Relaxed structures from a DFT study of interstitial H in amorphous In-Ga-Zn oxide (In:Ga:Zn = 1:1:2)

They can include metastable forms and reference structures, such as a clean host or a free molecule. Learned potentials proposed many of the starting structures, and made any amorphous part.

A periodic cell (Ga18HIn18O90Zn36, charge -1), relaxed in HSE06:
163
Lattice="12.7859 0 0 0 12.7859 0 0 0 12.7859" pbc="T T T"
Ga 12.655 8.484 0.126
In 4.886 10.223 0.246
Zn 11.063 11.463 0.273
O 12.682 10.324 0.437
O 3.166 5.59 0.518
O 4.82 12.281 0.474
In 11.438 2.154 0.566
Zn 8.43 3.025 0.61
Zn 7.318 7.597 0.698
O 6.876 9.62 0.698
In 10.364 5.416 0.841
O 9.675 10.18 0.763
O 6.572 2.544 0.972
O 7.884 12.514 1.047
In 1.28 5.836 1.222
O 11.166 0.231 1.429
O 1.752 12.647 1.402
Zn 6.231 0.61 1.506
O 3.046 10.296 1.503
Ga 8.115 10.784 1.514
Ga 1.266 10.856 1.494
O 8.985 6.883 1.619
O 0.813 7.839 1.55
Zn 10.082 8.5 1.601
O 10.018 3.4 1.659
In 4.657 6.372 1.717
O 0.274 2.481 1.925
O 12.053 5.606 2.059
Zn 3.762 12.119 2.26
O 6.379 7.257 2.541
O 4.82 4.594 2.735
Zn 6.325 3.419 2.923
O 1.685 4.747 2.995
In 1.387 1.125 3.071
Zn 12.558 3.934 3.057
Zn 12.375 7.227 3.097
O 3.231 7.252 3.144
O 5.361 0.114 3.17
Ga 10.918 0.322 3.196
O 3.18 2.169 3.234
Zn 7.977 6.171 3.174
O 11.111 8.636 3.233
O 0.937 10.306 3.211
O 8.041 10.224 3.279
O 7.935 4.319 3.42
In 3.033 9.275 3.371
O 5.03 9.985 3.375
Ga 3.314 3.941 3.462
Zn 9.621 3.442 3.561
O 9.538 1.395 3.739
Ga 12.076 10.017 3.934
In 6.476 8.65 4.048
O 10.759 11.396 3.962
O 2.739 12.532 4.006
O 12.389 0.927 4.171
O 11.243 4.015 4.433
Zn 2.139 6.189 4.361
Ga 4.292 1.12 4.49
Zn 5.804 11.412 4.545
O 5.684 2.476 4.572
Ga 9.071 10.826 4.641
O 8.11 7.331 4.804
O 0.338 6.677 4.87
O 3.173 4.701 5.217
Ga 8.938 1.153 5.417
O 2.942 9.631 5.428
Zn 11.588 5.47 5.549
O 8.319 12.261 5.584
O 12.519 9.598 5.672
O 6.79 9.964 5.659
Zn 2.923 11.562 5.684
O 5.16 7.428 5.78
O 4.824 12.458 5.809
Ga 12.178 1.15 5.957
O 3.389 1.781 6.046
O 8.152 2.647 6.083
Ga 6.353 3.068 6.141
Zn 9.385 8.082 6.105
Zn 7.056 6.521 6.21
O 9.702 9.994 6.175
Zn 4.554 5.601 6.261
Ga 3.829 8.504 6.549
O 10.428 1.416 6.588
O 6.346 4.843 6.574
O 10.996 7.132 6.622
In 0.375 7.894 6.599
O 0.575 2.245 6.844
O 12.728 12.443 6.812
In 2.597 3.422 6.913
Zn 9.517 3.412 7.109
O 2.389 7.462 7.075
In 11.62 10.777 7.077
O 11.003 4.494 7.22
Ga 6.59 9.28 7.34
Zn 8.518 11.38 7.344
In 4.354 0.672 7.609
O 1.121 4.751 7.597
O 7.752 7.812 7.55
O 2.645 11.933 7.601
O 5.791 2.287 7.747
Zn 1.321 0.683 7.948
O 4.845 9.218 7.913
O 3.883 4.888 8.011
In 12.5 3.424 8.344
O 0.296 9.923 8.436
O 10.251 11.601 8.376
In 10.993 6.183 8.519
O 7.34 10.45 8.536
O 2.813 1.977 8.613
O 7.998 0.31 8.653
In 10.039 0.867 8.656
In 2.223 6.09 8.682
O 0.088 7.196 8.678
O 9.185 2.834 9.002
Ga 1.723 11.025 8.95
O 11.789 1.66 9.34
In 7.16 2.117 9.29
Zn 5.324 4.682 9.317
O 5.144 12.403 9.251
Zn 7.795 7.26 9.423
Zn 4.58 10.433 9.414
Ga 12.549 8.712 9.732
Ga 6.934 11.86 9.729
O 1.03 12.533 9.713
O 11.672 4.614 9.816
O 9.452 6.251 9.826
O 6.141 6.379 9.92
O 10.777 9 10.016
O 2.81 10.072 10.008
Zn 10.097 10.807 10.195
Ga 2.967 2.577 10.323
O 6.883 3.808 10.407
O 3.126 6.725 10.391
O 1.758 3.974 10.483
Ga 12.415 0.444 10.623
In 9.89 3.796 10.786
O 4.379 3.676 10.892
O 8.376 11.473 10.935
O 5.769 10.671 10.994
O 6.606 1.043 11.101
Zn 2.604 8.514 11.145
Zn 5.046 7.222 11.235
Zn 9.909 7.696 11.215
O 11.128 12.095 11.205
Zn 4.844 0.074 11.345
Zn 0.152 4.519 11.342
O 8.008 8.034 11.34
O 0.685 8.442 11.267
O 3.261 1.213 11.495
Zn 3.122 5.089 11.512
Zn 7.188 5.477 11.463
Zn 7.503 9.838 11.563
Zn 5.87 2.843 11.92
Zn 8.382 0.364 12.049
O 0.156 1.514 11.982
O 9.493 1.963 11.995
H 0.711 5.84 12.22
O 11.411 4.037 12.33
O 8.77 4.775 12.289
O 4.135 8.49 12.309
Zn 1.818 0.905 12.627
O 5.991 6.313 12.776
O 11.055 7.55 12.778

A periodic cell (Ga18In18O90Zn36), relaxed in r2SCAN:
162
Lattice="12.7859 0 0 0 12.7859 0 0 0 12.7859" pbc="T T T"
O 11.048 7.577 0.005
Ga 12.622 8.552 0.115
In 4.888 10.226 0.21
Zn 11.024 11.505 0.231
O 12.67 10.403 0.329
O 4.839 12.299 0.444
In 11.386 2.216 0.542
O 3.075 5.65 0.502
Zn 8.433 3.117 0.627
Zn 7.336 7.599 0.702
O 6.884 9.611 0.691
O 9.665 10.21 0.732
In 10.449 5.502 0.827
O 6.596 2.58 0.996
O 7.898 12.549 1.041
O 1.737 12.701 1.34
O 11.164 0.275 1.371
Ga 1.243 10.909 1.43
Zn 6.242 0.635 1.505
O 3.022 10.323 1.466
Ga 8.097 10.808 1.5
O 9.004 6.907 1.645
O 0.759 8.031 1.597
Zn 10.042 8.552 1.609
O 10.043 3.498 1.658
In 1.519 6.122 1.658
In 4.686 6.368 1.665
O 0.318 2.49 1.821
O 12.199 5.674 2.029
Zn 3.762 12.123 2.223
O 6.388 7.232 2.534
O 4.824 4.589 2.685
Zn 6.339 3.421 2.922
Zn 12.61 3.932 2.993
Ga 10.88 0.344 3.141
In 1.393 1.134 3.057
O 3.045 7.172 3.059
O 5.374 0.088 3.157
O 3.21 2.147 3.227
O 1.713 4.679 3.179
Zn 8.002 6.157 3.169
Zn 12.266 7.266 3.15
O 0.899 10.4 3.166
O 11.042 8.686 3.257
In 2.949 9.263 3.327
O 8.007 10.219 3.258
O 4.973 9.924 3.378
Ga 3.388 3.91 3.535
O 7.931 4.318 3.481
Zn 9.64 3.481 3.566
O 9.515 1.439 3.693
Ga 12.056 10.073 3.909
O 10.716 11.431 3.928
O 2.747 12.505 3.981
O 12.366 0.94 4.103
In 6.458 8.617 4.058
O 11.283 4.087 4.353
Ga 4.293 1.083 4.488
Zn 5.791 11.372 4.516
O 5.634 2.514 4.568
Zn 2.149 6.122 4.601
Ga 9.041 10.822 4.622
O 8.132 7.31 4.804
O 0.338 6.725 4.862
O 3.302 4.686 5.284
Ga 8.931 1.151 5.379
O 2.867 9.584 5.41
Zn 11.564 5.534 5.495
O 12.52 9.631 5.634
O 8.291 12.264 5.563
O 6.794 9.953 5.651
Zn 2.908 11.529 5.661
O 5.175 7.416 5.761
O 4.824 12.409 5.802
Ga 12.172 1.089 5.9
O 3.389 1.73 6.048
O 8.099 2.604 6.087
Zn 9.397 8.087 6.104
Ga 6.309 3.058 6.158
Zn 7.124 6.455 6.195
O 9.684 9.999 6.159
Zn 4.603 5.631 6.394
O 10.43 1.409 6.541
Ga 3.818 8.485 6.521
O 11.028 7.179 6.638
In 0.402 7.953 6.607
O 0.604 2.201 6.728
O 6.392 4.823 6.7
O 12.743 12.406 6.783
In 2.62 3.39 6.924
O 2.409 7.363 7.006
Zn 9.418 3.449 7.087
O 10.909 4.529 7.117
In 11.592 10.76 7.071
Ga 6.583 9.249 7.332
Zn 8.48 11.384 7.325
O 1.101 4.726 7.535
O 7.771 7.791 7.539
In 4.345 0.617 7.622
O 2.644 11.903 7.587
O 5.738 2.276 7.764
Zn 1.299 0.664 7.932
O 4.824 9.213 7.89
In 12.406 3.379 8.126
O 3.879 4.864 8.071
O 0.318 9.869 8.402
O 10.223 11.582 8.377
In 11.037 6.152 8.51
O 7.335 10.424 8.529
In 10.009 0.861 8.624
O 2.784 1.967 8.628
O 7.955 0.286 8.657
In 2.172 6.043 8.714
O 0.127 7.164 8.695
Ga 1.735 10.997 8.944
O 9.171 2.827 8.968
O 11.836 1.599 9.196
In 7.139 2.114 9.295
Zn 5.382 4.707 9.309
O 5.11 12.39 9.331
Zn 7.835 7.261 9.408
Zn 4.575 10.378 9.434
O 11.67 4.47 9.724
Ga 12.573 8.689 9.741
Ga 6.916 11.81 9.743
O 1.05 12.506 9.719
O 9.491 6.204 9.843
O 6.163 6.418 9.901
O 10.804 9.024 10.043
O 2.799 10.035 10.028
Zn 10.098 10.83 10.206
Ga 3.023 2.635 10.305
O 6.961 3.85 10.408
O 3.155 6.756 10.372
O 1.828 4.08 10.485
Ga 12.427 0.474 10.563
In 9.82 3.901 10.739
O 4.435 3.726 10.9
O 5.803 10.55 10.967
O 8.375 11.488 10.957
O 6.593 1.098 11.141
Zn 0.138 3.861 11.194
Zn 5.064 7.278 11.189
Zn 9.936 7.695 11.21
Zn 2.601 8.496 11.189
O 11.096 12.197 11.182
O 8.039 7.998 11.344
O 0.686 8.336 11.285
Zn 4.802 0.171 11.358
O 3.223 1.309 11.54
Zn 3.176 5.149 11.512
Zn 7.213 5.531 11.458
Zn 7.559 9.812 11.569
O 0.143 1.746 11.813
Zn 5.919 2.899 11.94
Zn 8.387 0.418 12.045
O 9.493 2.04 12
O 11.471 4.149 12.301
O 8.784 4.85 12.326
O 4.127 8.441 12.367
Zn 1.74 1.085 12.662
O 5.988 6.325 12.749

A periodic cell (Ga18HIn18O90Zn36, charge +1), relaxed in r2SCAN:
163
Lattice="12.7859 0 0 0 12.7859 0 0 0 12.7859" pbc="T T T"
O 11.037 7.577 0.015
O 12.396 4.627 0.061
Ga 12.652 8.487 0.143
In 4.871 10.234 0.151
Zn 11.075 11.445 0.263
In 11.321 2.128 0.442
O 12.69 10.313 0.4
O 2.937 5.619 0.482
O 4.887 12.3 0.521
Zn 7.253 7.638 0.742
O 6.871 9.649 0.682
O 9.663 10.208 0.728
Zn 8.33 3.486 0.947
In 10.521 5.574 0.86
O 6.584 2.614 0.981
O 7.95 12.59 1.012
In 1.023 5.71 1.209
O 1.48 12.717 1.249
O 11.18 0.26 1.368
H 0.874 2.987 1.419
Ga 1.29 10.899 1.423
Zn 6.307 0.679 1.514
O 3.054 10.325 1.471
Ga 8.102 10.841 1.475
O 10.196 3.462 1.571
In 4.501 6.449 1.646
O 8.944 6.978 1.623
O 0.749 7.747 1.557
Zn 10.037 8.57 1.652
O 0.254 2.485 1.963
O 11.872 5.686 2.437
O 6.272 7.282 2.539
Zn 4.146 11.845 2.452
O 4.703 4.632 2.64
Zn 6.202 3.471 2.889
O 7.966 4.303 2.929
O 1.581 4.657 2.992
Ga 10.905 0.35 3.135
In 1.479 0.928 3.093
Zn 7.936 6.216 3.131
O 3.167 2.127 3.198
Zn 12.467 3.97 3.238
O 3.181 7.29 3.169
Zn 12.359 7.353 3.213
O 8.012 10.251 3.246
O 0.942 10.382 3.172
O 5.568 0.198 3.263
O 11.082 8.751 3.263
Ga 3.261 3.912 3.449
In 2.965 9.322 3.398
O 4.97 10.147 3.425
Zn 9.623 3.449 3.496
O 9.505 1.423 3.63
In 6.389 8.692 4.031
Ga 12.101 10.099 3.952
O 10.767 11.469 3.97
O 2.889 12.419 3.965
O 12.408 0.977 4.078
Zn 2.078 6.186 4.306
Ga 4.323 1.135 4.495
O 5.569 2.64 4.569
O 11.131 3.916 4.59
Ga 9.095 10.81 4.589
Zn 6.063 11.545 4.675
O 8.07 7.299 4.783
O 0.319 6.666 4.932
O 3.108 4.701 5.179
Ga 8.865 1.142 5.302
O 2.888 9.614 5.473
O 8.214 12.247 5.489
Zn 11.545 5.502 5.57
O 12.541 9.617 5.676
O 6.788 9.938 5.67
Zn 3.037 11.527 5.732
O 5.123 7.442 5.781
Ga 12.146 1.135 5.886
O 8.101 2.712 5.862
O 4.875 12.488 5.856
O 3.329 1.741 6.011
Zn 9.361 8.074 6.095
O 9.684 10.003 6.146
Ga 6.307 3.123 6.151
Zn 4.471 5.63 6.213
Zn 7.01 6.54 6.205
O 10.366 1.377 6.469
Ga 3.781 8.489 6.597
O 6.287 4.884 6.673
O 10.977 7.159 6.675
In 0.367 7.906 6.651
O 0.534 2.245 6.769
O 12.727 12.443 6.763
In 2.499 3.41 6.855
Zn 9.497 3.414 6.906
In 11.62 10.77 7.098
O 10.932 4.529 7.245
O 2.359 7.452 7.161
Zn 8.49 11.352 7.293
Ga 6.559 9.269 7.361
O 7.746 7.811 7.54
In 4.314 0.688 7.642
O 1.014 4.732 7.628
O 2.638 11.924 7.64
O 5.733 2.356 7.754
Zn 1.269 0.667 7.935
O 3.784 4.885 7.936
O 4.815 9.23 7.941
In 12.378 3.377 8.283
O 10.215 11.58 8.371
O 0.3 9.928 8.499
O 7.342 10.438 8.534
O 7.92 0.299 8.581
In 9.966 0.86 8.567
O 2.768 1.989 8.586
In 10.995 6.154 8.59
O 9.108 2.81 8.774
In 2.143 6.036 8.755
O 0.061 7.161 8.755
Ga 1.735 11.035 9.029
Zn 5.285 4.822 9.126
O 11.806 1.542 9.17
In 7.11 2.131 9.269
O 5.129 12.446 9.316
Zn 7.807 7.282 9.398
Zn 4.56 10.455 9.432
Ga 6.936 11.852 9.716
Ga 12.546 8.703 9.793
O 1.093 12.578 9.806
O 9.417 6.187 9.867
O 6.194 6.317 9.909
O 11.534 4.378 9.964
O 10.77 9.013 10.081
O 2.815 10.095 10.125
Ga 3.096 2.652 10.246
Zn 10.1 10.837 10.214
O 3.215 6.73 10.369
O 1.893 4.068 10.463
Ga 12.391 0.493 10.58
O 7.282 3.782 10.581
In 9.516 3.864 10.615
O 4.579 3.731 10.741
O 8.387 11.532 10.937
O 5.794 10.63 10.974
O 6.651 1.1 11.121
Zn 0.17 3.879 11.228
Zn 5.089 7.229 11.19
Zn 2.625 8.469 11.183
O 11.156 12.136 11.225
Zn 9.871 7.708 11.256
O 7.968 8.025 11.304
O 0.708 8.313 11.3
Zn 4.895 0.148 11.402
O 3.327 1.336 11.5
Zn 3.256 5.109 11.515
Zn 7.242 5.548 11.529
Zn 7.562 9.861 11.561
O 0.155 1.786 11.841
O 9.688 2.038 11.812
Zn 6.001 2.905 11.921
Zn 8.453 0.494 12.034
O 8.925 4.91 12.392
O 4.158 8.406 12.375
Zn 1.833 0.864 12.468
O 5.96 6.29 12.782

A periodic cell (Ga18HIn18O90Zn36, charge +1), relaxed in HSE06:
163
Lattice="12.7859 0 0 0 12.7859 0 0 0 12.7859" pbc="T T T"
O 5.966 6.294 0.006
O 11.036 7.586 0.003
O 12.433 4.701 0.056
Ga 12.659 8.477 0.124
In 4.87 10.231 0.172
Zn 11.098 11.419 0.272
O 12.715 10.296 0.412
In 11.278 2.068 0.453
O 2.963 5.638 0.491
O 4.887 12.279 0.552
Zn 7.255 7.644 0.742
O 6.871 9.655 0.676
O 9.669 10.203 0.737
In 10.549 5.581 0.839
O 6.595 2.605 0.987
Zn 8.329 3.523 0.956
O 7.949 12.578 1.007
In 1.055 5.721 1.214
O 1.488 12.698 1.267
O 11.184 0.23 1.394
H 0.827 2.986 1.397
Ga 1.3 10.88 1.45
Zn 6.312 0.665 1.528
O 10.213 3.46 1.548
O 0.746 7.737 1.538
O 3.06 10.306 1.49
Ga 8.113 10.836 1.469
O 8.95 6.975 1.607
In 4.52 6.423 1.673
Zn 10.051 8.564 1.655
O 0.236 2.477 1.958
O 11.859 5.693 2.433
O 6.27 7.292 2.543
Zn 4.138 11.851 2.464
O 4.696 4.619 2.661
Zn 6.203 3.463 2.892
O 7.97 4.307 2.914
O 1.58 4.658 2.983
In 1.481 0.934 3.086
Zn 7.948 6.225 3.121
Ga 10.931 0.34 3.159
O 3.154 2.131 3.212
Zn 12.45 3.978 3.21
O 3.177 7.284 3.161
Zn 12.366 7.353 3.196
O 8.035 10.255 3.244
O 0.952 10.351 3.188
O 5.563 0.2 3.275
O 11.098 8.755 3.265
In 2.997 9.306 3.404
O 4.987 10.139 3.419
Zn 9.626 3.437 3.476
Ga 3.247 3.91 3.461
O 9.531 1.413 3.636
In 6.43 8.719 4.005
Ga 12.112 10.091 3.969
O 10.785 11.464 3.989
O 2.88 12.433 3.967
O 12.431 0.974 4.093
Zn 2.07 6.18 4.304
Ga 4.318 1.14 4.5
O 5.58 2.623 4.568
O 11.122 3.923 4.577
Ga 9.106 10.82 4.593
Zn 6.039 11.546 4.68
O 8.068 7.318 4.77
O 0.311 6.667 4.932
O 3.085 4.695 5.187
Ga 8.884 1.147 5.303
O 2.914 9.625 5.46
O 8.241 12.255 5.493
Zn 11.526 5.501 5.56
O 12.531 9.615 5.699
O 6.784 9.944 5.661
Zn 3.024 11.537 5.734
O 5.101 7.442 5.785
Ga 12.163 1.148 5.896
O 8.12 2.712 5.855
O 4.86 12.501 5.856
O 3.338 1.766 6.022
Ga 6.327 3.12 6.138
Zn 9.351 8.082 6.101
O 9.689 10.008 6.147
Zn 4.482 5.611 6.187
Zn 6.982 6.577 6.189
O 10.381 1.389 6.469
O 6.295 4.887 6.581
In 0.334 7.893 6.641
Ga 3.777 8.495 6.594
O 10.956 7.139 6.672
O 0.537 2.255 6.796
O 12.722 12.453 6.769
In 2.512 3.415 6.883
Zn 9.51 3.412 6.915
In 11.625 10.786 7.104
O 2.331 7.487 7.156
O 10.955 4.522 7.255
Zn 8.501 11.35 7.293
Ga 6.549 9.285 7.352
O 7.725 7.825 7.535
In 4.324 0.708 7.63
O 2.629 11.938 7.641
O 5.76 2.365 7.748
O 1.041 4.711 7.694
Zn 1.285 0.679 7.939
O 3.792 4.905 7.929
O 4.812 9.233 7.935
In 12.381 3.379 8.305
O 10.22 11.6 8.361
In 9.967 0.874 8.55
O 0.277 9.954 8.514
O 7.324 10.457 8.521
O 7.936 0.321 8.583
O 2.798 1.991 8.595
In 10.991 6.144 8.588
In 2.162 6.074 8.722
O 0.037 7.174 8.733
O 9.105 2.817 8.779
Ga 1.717 11.052 9.022
O 11.785 1.554 9.187
Zn 5.233 4.818 9.179
In 7.115 2.139 9.268
O 5.143 12.453 9.265
Zn 7.798 7.27 9.388
Zn 4.553 10.488 9.41
Ga 6.938 11.881 9.696
Ga 12.531 8.71 9.782
O 1.077 12.592 9.805
O 9.421 6.198 9.852
O 6.193 6.296 9.92
O 11.52 4.364 9.976
O 10.766 9.023 10.08
O 2.808 10.104 10.087
Zn 10.1 10.85 10.205
Ga 3.1 2.606 10.276
O 3.195 6.703 10.367
O 1.888 3.986 10.535
Ga 12.373 0.492 10.58
O 7.296 3.756 10.607
In 9.518 3.841 10.626
O 4.572 3.701 10.759
O 8.377 11.527 10.917
O 5.759 10.709 10.989
O 6.642 1.082 11.097
Zn 2.625 8.48 11.143
Zn 5.087 7.213 11.204
Zn 9.857 7.724 11.246
O 11.166 12.121 11.237
Zn 0.146 3.855 11.254
O 7.952 8.046 11.278
O 0.705 8.326 11.278
Zn 4.906 0.093 11.409
O 3.328 1.274 11.505
Zn 3.21 5.084 11.524
Zn 7.249 5.543 11.53
Zn 7.516 9.875 11.541
O 9.688 2.017 11.806
O 0.122 1.763 11.869
Zn 6.004 2.873 11.926
Zn 8.432 0.478 12.023
O 4.162 8.447 12.319
O 8.95 4.913 12.382
Zn 1.814 0.846 12.473

A periodic cell (Ga18HIn18O90Zn36, charge +1), relaxed in r2SCAN:
163
Lattice="12.7859 0 0 0 12.7859 0 0 0 12.7859" pbc="T T T"
Ga 12.647 8.439 0.117
In 4.846 10.205 0.241
Zn 11.063 11.376 0.262
O 12.675 10.263 0.403
O 2.952 5.548 0.465
In 11.309 1.978 0.599
O 4.851 12.28 0.579
Zn 7.251 7.638 0.719
O 6.857 9.646 0.689
O 9.624 10.173 0.709
In 10.513 5.588 0.828
O 6.582 2.599 0.977
Zn 8.319 3.492 0.972
O 7.924 12.58 1
In 1.037 5.653 1.199
O 1.507 12.647 1.264
O 11.144 0.112 1.463
Zn 6.286 0.664 1.528
O 10.193 3.485 1.543
O 0.749 7.7 1.524
O 3.016 10.281 1.468
Ga 1.249 10.849 1.456
Ga 8.094 10.84 1.481
In 4.5 6.436 1.625
O 8.934 6.962 1.607
Zn 10.024 8.559 1.655
O 0.208 2.525 1.837
O 11.897 5.63 2.366
Zn 4.023 11.911 2.439
O 6.267 7.29 2.512
O 4.738 4.661 2.675
In 1.422 1.119 2.945
Zn 6.202 3.454 2.893
O 7.972 4.294 2.932
O 1.588 4.691 3.017
Zn 12.459 3.862 3.127
Zn 7.909 6.209 3.109
Ga 10.946 0.32 3.233
O 3.207 2.174 3.158
O 3.193 7.278 3.154
Zn 12.361 7.301 3.174
O 0.921 10.292 3.184
O 5.524 0.199 3.25
O 11.069 8.694 3.268
O 8.012 10.269 3.25
Ga 3.26 3.953 3.43
In 2.969 9.301 3.388
O 4.966 10.144 3.366
Zn 9.653 3.469 3.491
O 9.545 1.436 3.652
O 2.793 12.512 3.916
In 6.38 8.698 4.009
Ga 12.072 10.055 3.954
O 10.767 11.437 4.039
O 12.441 0.983 4.137
Zn 2.072 6.197 4.299
Ga 4.295 1.163 4.463
O 5.623 2.611 4.571
O 11.171 3.909 4.584
Ga 9.055 10.835 4.623
Zn 5.986 11.529 4.612
O 8.051 7.321 4.748
O 0.316 6.673 4.929
O 3.116 4.719 5.184
Ga 8.898 1.19 5.328
O 2.904 9.67 5.442
O 8.25 12.297 5.525
Zn 11.597 5.457 5.582
O 6.789 9.978 5.637
O 5.122 7.486 5.747
O 12.525 9.633 5.685
Zn 2.95 11.598 5.66
O 4.828 12.489 5.8
Ga 12.199 1.222 5.931
O 8.168 2.773 5.902
O 3.333 1.775 5.994
Zn 9.353 8.096 6.026
Ga 6.357 3.151 6.132
Zn 4.494 5.659 6.166
Zn 7.012 6.574 6.194
O 9.665 10.013 6.171
O 10.405 1.438 6.501
O 6.294 4.914 6.63
O 10.931 7.128 6.596
In 0.34 7.922 6.63
Ga 3.802 8.557 6.566
O 12.707 12.51 6.831
O 0.558 2.302 6.886
In 2.538 3.439 6.869
Zn 9.623 3.425 6.925
O 2.357 7.541 7.126
In 11.615 10.815 7.079
Ga 6.58 9.318 7.336
Zn 8.514 11.403 7.312
O 11.07 4.51 7.359
O 7.736 7.84 7.523
In 4.346 0.69 7.583
O 2.635 11.929 7.603
O 5.756 2.386 7.732
O 1.093 4.763 7.721
Zn 1.321 0.688 7.942
O 3.814 4.944 7.918
O 4.841 9.25 7.931
O 10.24 11.625 8.384
In 12.532 3.445 8.508
In 10.891 6.251 8.528
O 0.279 9.944 8.478
O 7.366 10.457 8.539
O 7.976 0.337 8.561
In 10.032 0.903 8.581
O 2.838 1.977 8.57
In 2.207 6.163 8.695
O 0.01 7.185 8.7
O 9.153 2.843 8.812
Ga 1.735 11.025 8.978
Zn 5.284 4.796 9.119
In 7.13 2.145 9.239
O 5.18 12.434 9.217
O 11.8 1.658 9.337
Zn 7.755 7.319 9.386
Zn 4.567 10.488 9.418
Ga 6.966 11.907 9.68
Ga 12.524 8.717 9.764
O 1.1 12.566 9.783
O 9.365 6.229 9.852
O 6.175 6.301 9.905
O 10.74 9.001 10.032
O 11.499 4.538 10.104
O 2.813 10.06 10.056
Zn 10.073 10.821 10.196
Ga 3.162 2.537 10.258
O 3.176 6.696 10.403
Ga 12.4 0.424 10.596
O 1.85 3.819 10.592
O 7.278 3.751 10.599
O 4.584 3.69 10.727
In 9.487 3.792 10.688
H 11.923 4.918 10.928
O 8.375 11.533 10.922
O 5.719 10.741 11.034
O 6.674 1.067 11.082
Zn 5.066 7.2 11.197
Zn 9.82 7.743 11.242
Zn 2.612 8.487 11.187
O 11.153 12.079 11.228
O 7.915 8.072 11.282
O 0.694 8.322 11.262
Zn 4.98 0.011 11.421
O 3.412 1.2 11.476
Zn 3.212 5.038 11.481
Zn 7.23 5.54 11.505
Zn 7.494 9.904 11.565
O 9.73 1.99 11.876
Zn 5.999 2.855 11.917
Zn 0.533 3.424 11.87
Zn 8.456 0.477 12.037
O 0.188 1.546 11.976
O 8.905 4.913 12.386
O 4.145 8.399 12.364
Zn 1.965 0.702 12.483
O 12.415 4.918 12.53
O 5.96 6.28 12.769
O 10.998 7.594 12.775
